Relaxed surfaces of LaIr2 (Fd-3m)

Miller indices refer to the conventional cell with roughly a = 7.7 Å. A slab's termination, or an adsorbate's site, needn't be the most stable one. Unless it was free, the lattice is the bulk crystal's, which may come from another functional.

A (100) slab (24 Ir and 12 La atoms), relaxed in RPBE:
36
Lattice="5.5039 0 0 0 11.0079 0 0 0 27.3156" pbc="T T F"
Ir 1.399 1.372 8.086
Ir 4.105 1.372 8.086
La 2.752 3.954 8.559
La 2.752 9.802 8.572
Ir 0 2.823 9.819
Ir 0 10.935 9.828
Ir 0 5.6 9.888
Ir 0 8.169 9.896
La 2.752 6.884 10.742
La 2.752 1.375 10.813
Ir 1.438 4.142 11.633
Ir 4.066 4.142 11.633
Ir 1.432 9.623 11.662
Ir 4.072 9.623 11.662
La 0 1.384 12.7
La 0 6.873 12.711
Ir 2.752 0 13.658
Ir 2.752 2.783 13.663
Ir 2.752 5.504 13.658
Ir 2.752 8.225 13.653
La 0 4.135 14.605
La 0 9.624 14.616
Ir 1.432 1.385 15.654
Ir 4.072 1.385 15.654
Ir 1.438 6.866 15.683
Ir 4.066 6.866 15.683
La 2.752 9.633 16.503
La 2.752 4.124 16.573
Ir 0 2.839 17.42
Ir 0 5.408 17.427
Ir 0 0.073 17.487
Ir 0 8.185 17.497
La 2.752 1.206 18.743
La 2.752 7.054 18.756
Ir 1.399 9.636 19.229
Ir 4.105 9.636 19.229

A (100) slab with N added as an adsorbate (48 Ir, 24 La and 1 N atoms), relaxed in RPBE with the first 40 atoms held:
73
Lattice="11.0079 0 0 0 11.0079 0 0 0 27.3156" pbc="T T F"
Ir 1.399 1.372 6.836
Ir 4.105 1.372 6.836
Ir 6.903 1.372 6.836
Ir 9.609 1.372 6.836
La 2.752 3.954 7.309
La 8.256 3.954 7.309
La 2.752 9.802 7.322
La 8.256 9.802 7.322
Ir 0 2.823 8.569
Ir 5.504 2.823 8.569
Ir 0 5.6 8.638
Ir 5.504 5.6 8.638
Ir 0 8.169 8.646
Ir 5.504 8.169 8.646
Ir 0 10.935 8.579
Ir 5.504 10.935 8.579
La 2.752 6.884 9.492
La 8.256 6.884 9.492
La 2.752 1.375 9.563
La 8.256 1.375 9.563
Ir 1.438 4.142 10.383
Ir 4.066 4.142 10.383
Ir 6.942 4.142 10.383
Ir 9.57 4.142 10.383
Ir 1.432 9.623 10.412
Ir 4.072 9.623 10.412
Ir 6.936 9.623 10.412
Ir 9.576 9.623 10.412
La 0 1.384 11.45
La 5.504 1.384 11.45
La 0 6.873 11.461
La 5.504 6.873 11.461
Ir 2.752 0 12.408
Ir 8.256 0 12.408
Ir 2.752 2.783 12.413
Ir 8.256 2.783 12.413
Ir 2.752 5.504 12.408
Ir 8.256 5.504 12.408
Ir 2.752 8.225 12.403
Ir 8.256 8.225 12.403
La 5.485 4.134 13.337
La 10.974 4.135 13.365
La 5.514 9.625 13.352
La 11.006 9.624 13.366
Ir 1.441 1.38 14.399
Ir 4.089 1.383 14.382
Ir 6.934 1.391 14.41
Ir 9.583 1.382 14.412
Ir 1.449 6.862 14.431
Ir 4.082 6.872 14.414
Ir 6.938 6.859 14.439
Ir 9.575 6.878 14.443
La 2.75 9.633 15.244
La 2.705 4.123 15.294
La 8.174 4.127 15.347
La 8.278 9.635 15.267
Ir 5.509 0.039 16.221
Ir 5.469 2.836 16.182
Ir 5.469 5.414 16.194
Ir 5.511 8.218 16.234
Ir 0.013 0.098 16.276
Ir 10.915 2.701 16.27
Ir 10.913 5.553 16.284
Ir 0.013 8.161 16.285
N 10.057 4.123 17.207
La 2.897 1.206 17.482
La 8.11 1.224 17.515
La 8.124 7.042 17.533
La 2.887 7.053 17.496
Ir 1.404 9.637 17.955
Ir 4.103 9.634 18.011
Ir 6.905 9.639 18.019
Ir 9.604 9.635 17.955

A (100) slab with N added as an adsorbate (48 Ir, 24 La and 1 N atoms), relaxed in RPBE with the first 40 atoms held:
73
Lattice="11.0079 0 0 0 11.0079 0 0 0 27.3156" pbc="T T F"
Ir 1.399 1.372 6.836
Ir 4.105 1.372 6.836
Ir 6.903 1.372 6.836
Ir 9.609 1.372 6.836
La 2.752 3.954 7.309
La 8.256 3.954 7.309
La 2.752 9.802 7.322
La 8.256 9.802 7.322
Ir 0 2.823 8.569
Ir 5.504 2.823 8.569
Ir 0 5.6 8.638
Ir 5.504 5.6 8.638
Ir 0 8.169 8.646
Ir 5.504 8.169 8.646
Ir 0 10.935 8.579
Ir 5.504 10.935 8.579
La 2.752 6.884 9.492
La 8.256 6.884 9.492
La 2.752 1.375 9.563
La 8.256 1.375 9.563
Ir 1.438 4.142 10.383
Ir 4.066 4.142 10.383
Ir 6.942 4.142 10.383
Ir 9.57 4.142 10.383
Ir 1.432 9.623 10.412
Ir 4.072 9.623 10.412
Ir 6.936 9.623 10.412
Ir 9.576 9.623 10.412
La 0 1.384 11.45
La 5.504 1.384 11.45
La 0 6.873 11.461
La 5.504 6.873 11.461
Ir 2.752 0 12.408
Ir 8.256 0 12.408
Ir 2.752 2.783 12.413
Ir 8.256 2.783 12.413
Ir 2.752 5.504 12.408
Ir 8.256 5.504 12.408
Ir 2.752 8.225 12.403
Ir 8.256 8.225 12.403
La 5.504 4.134 13.349
La 0 4.133 13.357
La 0 9.624 13.36
La 5.504 9.625 13.352
Ir 1.439 1.381 14.406
Ir 4.076 1.404 14.405
Ir 6.932 1.404 14.405
Ir 9.569 1.381 14.406
Ir 1.444 6.874 14.436
Ir 4.074 6.854 14.434
Ir 6.934 6.854 14.434
Ir 9.564 6.874 14.436
La 2.741 9.635 15.245
La 8.267 9.635 15.245
La 2.742 4.13 15.34
La 8.266 4.13 15.34
Ir 5.504 0.038 16.21
Ir 0 0.059 16.247
Ir 5.504 2.846 16.191
Ir 5.504 5.414 16.205
Ir 5.504 8.227 16.225
Ir 0 2.646 16.282
Ir 0 5.609 16.302
Ir 0 8.196 16.263
N 0 4.122 17.43
La 2.905 1.18 17.519
La 8.102 1.18 17.519
La 2.9 7.092 17.536
La 8.108 7.092 17.536
Ir 1.401 9.64 17.968
Ir 4.115 9.645 18.023
Ir 6.893 9.645 18.023
Ir 9.607 9.64 17.968

A (100) slab with O added as an adsorbate (48 Ir, 24 La and 1 O atoms), relaxed in RPBE with the first 40 atoms held:
73
Lattice="11.0079 0 0 0 11.0079 0 0 0 27.3156" pbc="T T F"
Ir 1.399 1.372 6.836
Ir 4.105 1.372 6.836
Ir 6.903 1.372 6.836
Ir 9.609 1.372 6.836
La 2.752 3.954 7.309
La 8.256 3.954 7.309
La 2.752 9.802 7.322
La 8.256 9.802 7.322
Ir 0 2.823 8.569
Ir 5.504 2.823 8.569
Ir 0 5.6 8.638
Ir 5.504 5.6 8.638
Ir 0 8.169 8.646
Ir 5.504 8.169 8.646
Ir 0 10.935 8.579
Ir 5.504 10.935 8.579
La 2.752 6.884 9.492
La 8.256 6.884 9.492
La 2.752 1.375 9.563
La 8.256 1.375 9.563
Ir 1.438 4.142 10.383
Ir 4.066 4.142 10.383
Ir 6.942 4.142 10.383
Ir 9.57 4.142 10.383
Ir 1.432 9.623 10.412
Ir 4.072 9.623 10.412
Ir 6.936 9.623 10.412
Ir 9.576 9.623 10.412
La 0 1.384 11.45
La 5.504 1.384 11.45
La 0 6.873 11.461
La 5.504 6.873 11.461
Ir 2.752 0 12.408
Ir 8.256 0 12.408
Ir 2.752 2.783 12.413
Ir 8.256 2.783 12.413
Ir 2.752 5.504 12.408
Ir 8.256 5.504 12.408
Ir 2.752 8.225 12.403
Ir 8.256 8.225 12.403
La 0.045 4.132 13.358
La 5.459 4.132 13.358
La 0.012 9.628 13.378
La 5.492 9.628 13.378
Ir 1.431 1.388 14.429
Ir 4.073 1.388 14.429
Ir 6.936 1.372 14.379
Ir 9.576 1.372 14.379
Ir 1.448 6.872 14.448
Ir 4.056 6.872 14.448
Ir 6.942 6.885 14.401
Ir 9.569 6.885 14.401
La 8.256 4.119 15.246
La 8.256 9.632 15.264
La 2.752 9.687 15.342
La 2.752 4.097 15.497
Ir 5.6 5.406 16.144
Ir 10.912 5.406 16.144
Ir 5.621 2.818 16.151
Ir 10.89 2.818 16.151
Ir 0.013 0.073 16.268
Ir 5.491 0.073 16.268
Ir 0.005 8.149 16.265
Ir 5.499 8.149 16.265
La 8.256 1.243 17.47
La 2.752 6.927 17.529
La 8.256 6.998 17.483
La 2.752 1.441 17.739
O 2.752 3.576 17.729
Ir 1.422 9.548 17.981
Ir 4.082 9.548 17.981
Ir 6.916 9.621 17.972
Ir 9.596 9.621 17.972

A (100) slab with O added as an adsorbate (48 Ir, 24 La and 1 O atoms), relaxed in RPBE with the first 40 atoms held:
73
Lattice="11.0079 0 0 0 11.0079 0 0 0 27.3156" pbc="T T F"
Ir 1.399 1.372 6.836
Ir 4.105 1.372 6.836
Ir 6.903 1.372 6.836
Ir 9.609 1.372 6.836
La 2.752 3.954 7.309
La 8.256 3.954 7.309
La 2.752 9.802 7.322
La 8.256 9.802 7.322
Ir 0 2.823 8.569
Ir 5.504 2.823 8.569
Ir 0 5.6 8.638
Ir 5.504 5.6 8.638
Ir 0 8.169 8.646
Ir 5.504 8.169 8.646
Ir 0 10.935 8.579
Ir 5.504 10.935 8.579
La 2.752 6.884 9.492
La 8.256 6.884 9.492
La 2.752 1.375 9.563
La 8.256 1.375 9.563
Ir 1.438 4.142 10.383
Ir 4.066 4.142 10.383
Ir 6.942 4.142 10.383
Ir 9.57 4.142 10.383
Ir 1.432 9.623 10.412
Ir 4.072 9.623 10.412
Ir 6.936 9.623 10.412
Ir 9.576 9.623 10.412
La 0 1.384 11.45
La 5.504 1.384 11.45
La 0 6.873 11.461
La 5.504 6.873 11.461
Ir 2.752 0 12.408
Ir 8.256 0 12.408
Ir 2.752 2.783 12.413
Ir 8.256 2.783 12.413
Ir 2.752 5.504 12.408
Ir 8.256 5.504 12.408
Ir 2.752 8.225 12.403
Ir 8.256 8.225 12.403
La 5.484 4.135 13.354
La 10.972 4.136 13.383
La 0.005 9.623 13.367
La 5.511 9.624 13.357
Ir 1.442 1.411 14.427
Ir 4.083 1.388 14.382
Ir 6.94 1.379 14.408
Ir 9.591 1.377 14.386
Ir 4.07 6.868 14.417
Ir 6.937 6.869 14.433
Ir 9.574 6.877 14.425
Ir 1.443 6.84 14.454
La 2.753 9.635 15.239
La 2.677 4.125 15.332
La 8.277 9.631 15.26
La 8.187 4.119 15.384
Ir 5.513 0.049 16.225
Ir 10.906 2.731 16.236
Ir 5.463 2.835 16.174
Ir 5.459 5.414 16.188
Ir 5.509 8.209 16.237
Ir 0.006 0.089 16.255
Ir 10.905 5.521 16.253
Ir 0.003 8.166 16.267
O 9.737 4.129 17.266
La 2.895 1.198 17.487
La 8.21 1.232 17.504
La 8.176 7.015 17.511
La 2.866 7.068 17.502
Ir 1.431 9.631 17.944
Ir 4.138 9.642 18.02
Ir 6.938 9.628 17.989
Ir 9.618 9.64 17.962

A (100) slab (48 Ir and 24 La atoms), relaxed in RPBE with the first 40 atoms held:
72
Lattice="11.0079 0 0 0 11.0079 0 0 0 27.3156" pbc="T T F"
Ir 1.399 1.372 6.836
Ir 4.105 1.372 6.836
Ir 6.903 1.372 6.836
Ir 9.609 1.372 6.836
La 2.752 3.954 7.309
La 8.256 3.954 7.309
La 2.752 9.802 7.322
La 8.256 9.802 7.322
Ir 0 2.823 8.569
Ir 5.504 2.823 8.569
Ir 0 5.6 8.638
Ir 5.504 5.6 8.638
Ir 0 8.169 8.646
Ir 5.504 8.169 8.646
Ir 0 10.935 8.579
Ir 5.504 10.935 8.579
La 2.752 6.884 9.492
La 8.256 6.884 9.492
La 2.752 1.375 9.563
La 8.256 1.375 9.563
Ir 1.438 4.142 10.383
Ir 4.066 4.142 10.383
Ir 6.942 4.142 10.383
Ir 9.57 4.142 10.383
Ir 1.432 9.623 10.412
Ir 4.072 9.623 10.412
Ir 6.936 9.623 10.412
Ir 9.576 9.623 10.412
La 0 1.384 11.45
La 5.504 1.384 11.45
La 0 6.873 11.461
La 5.504 6.873 11.461
Ir 2.752 0 12.408
Ir 8.256 0 12.408
Ir 2.752 2.783 12.413
Ir 8.256 2.783 12.413
Ir 2.752 5.504 12.408
Ir 8.256 5.504 12.408
Ir 2.752 8.225 12.403
Ir 8.256 8.225 12.403
La 0 4.134 13.354
La 5.504 4.134 13.354
La 0 9.625 13.364
La 5.504 9.625 13.364
Ir 1.429 1.387 14.402
Ir 4.075 1.387 14.402
Ir 6.933 1.385 14.403
Ir 9.579 1.385 14.403
Ir 1.436 6.868 14.432
Ir 4.068 6.868 14.432
Ir 6.94 6.869 14.433
Ir 9.572 6.869 14.433
La 2.752 4.126 15.318
La 8.256 4.125 15.319
La 2.752 9.635 15.252
La 8.256 9.635 15.253
Ir 0.001 0.073 16.239
Ir 5.503 0.073 16.239
Ir -0.001 2.84 16.172
Ir 5.504 2.84 16.172
Ir -0.001 5.411 16.179
Ir 5.505 5.411 16.179
Ir 0 8.19 16.248
Ir 5.504 8.19 16.248
La 2.752 1.217 17.485
La 8.256 1.213 17.488
La 2.752 7.049 17.501
La 8.256 7.051 17.501
Ir 1.403 9.638 17.983
Ir 4.101 9.638 17.983
Ir 6.904 9.639 17.984
Ir 9.608 9.639 17.984
